Tetragonal NiAl4Sn from first principles

This crystal was modelled from PtAl4Si (P4/mmm; itself a constructed crystal) by replacing Pt by Ni, then replacing Si by Sn.

Method
Our DFT code relaxed the cell in r2SCAN, with our DFT code's soft PAW datasets, plane waves to 500 eV, Gaussian smearing of 0.1 eV. That geometry also served for RPA@r2SCAN (VASP). A copy was also relaxed with the hybrid HSE06 (our DFT code) and PBEsol (our DFT code).

Computing times, on virtual CPUs of a shared AMD EPYC server
Method | k-points | One run
r2SCAN (our DFT code) | 10×10×6 | 45 s on 1 CPU
PBEsol (our DFT code) | 10×10×6 | 27 s on 1 CPU
TM (VASP) | 10×10×6 | not given
LAK (VASP) | 10×10×6 | not given
HSE06 (our DFT code) | 8×8×5 | 31 s on 4 CPUs
RPA@r2SCAN (VASP) | n/a | not given
PBEsol+DMFT (w2dynamics) | 10×10×6 | not given
One run is the wall time to compute the 6-atom cell from scratch, at fixed geometry with those k-points, plus any analysis of its bands, orbitals and charges, which differs between methods. The RPA's time for a cell covers about twenty starts of its program, on the primitive cell and several k-meshes, which count as one run. DMFT's k-points and times are for primitive cells, which can have fewer atoms, and one run covers its bands and all the iterations of its loop.

The properties listed below are for a state with no moment on Ni. The RPA's numerical error is about 5 meV per atom in a crystal with a clear gap and 15 in one without, or at times three times that, so it doesn't resolve smaller differences. Its formation energies count from magnetic elements whose own energies can be 0.1 to 0.2 eV per atom off. HSE06 tends to make a metal's bands too wide and its moments too large, so a GGA is often nearer to measurement. The density of states is a broadened average over interpolated bands, and can be 20% or more from the value at the Fermi level itself.

Properties
Formation energy (eV/atom): r2SCAN gives −0.175, HSE06 gives −0.190, PBEsol gives −0.177, RPA@r2SCAN gives −0.178
Volume per atom (Å³): r2SCAN gives 18.38, HSE06 gives 18.40, PBEsol gives 18.31
Bulk modulus (GPa): HSE06 gives 86, PBEsol gives 86
Density of states at E_F (states/eV per atom): r2SCAN gives 0.30, HSE06 gives 0.29, PBEsol gives 0.33
Shear modulus (GPa): PBEsol gives 36
Debye temperature from elasticity (K): PBEsol gives 366
Highest phonon at Γ (cm⁻¹): r2SCAN gives 355, HSE06 gives 346, PBEsol gives 343

It has no band gap in r2SCAN. It has none in HSE06 either. Dynamical mean-field theory (PBEsol+DMFT in w2dynamics; U = 8.5 eV and J = 0.93 eV on Ni d) describes the paramagnet at 600 K. Such results depend on U and J. The paramagnet is a Fermi liquid. It has a mass enhancement of 1.0 and no large unscreened d moment.

Stability
At 0 K, r2SCAN finds no imaginary vibration at the zone centre.

Structure
The crystal is tetragonal (P4/mmm). Its primitive cell in extended XYZ format, in Å:
6
Lattice="4.0827 0 0 0 4.0827 0 0 0 6.6172" pbc="T T T"
Al 0 2.041 1.337
Al 0 2.041 5.281
Al 2.041 0 1.337
Al 2.041 0 5.281
Sn 2.041 2.041 3.309
Ni 0 0 0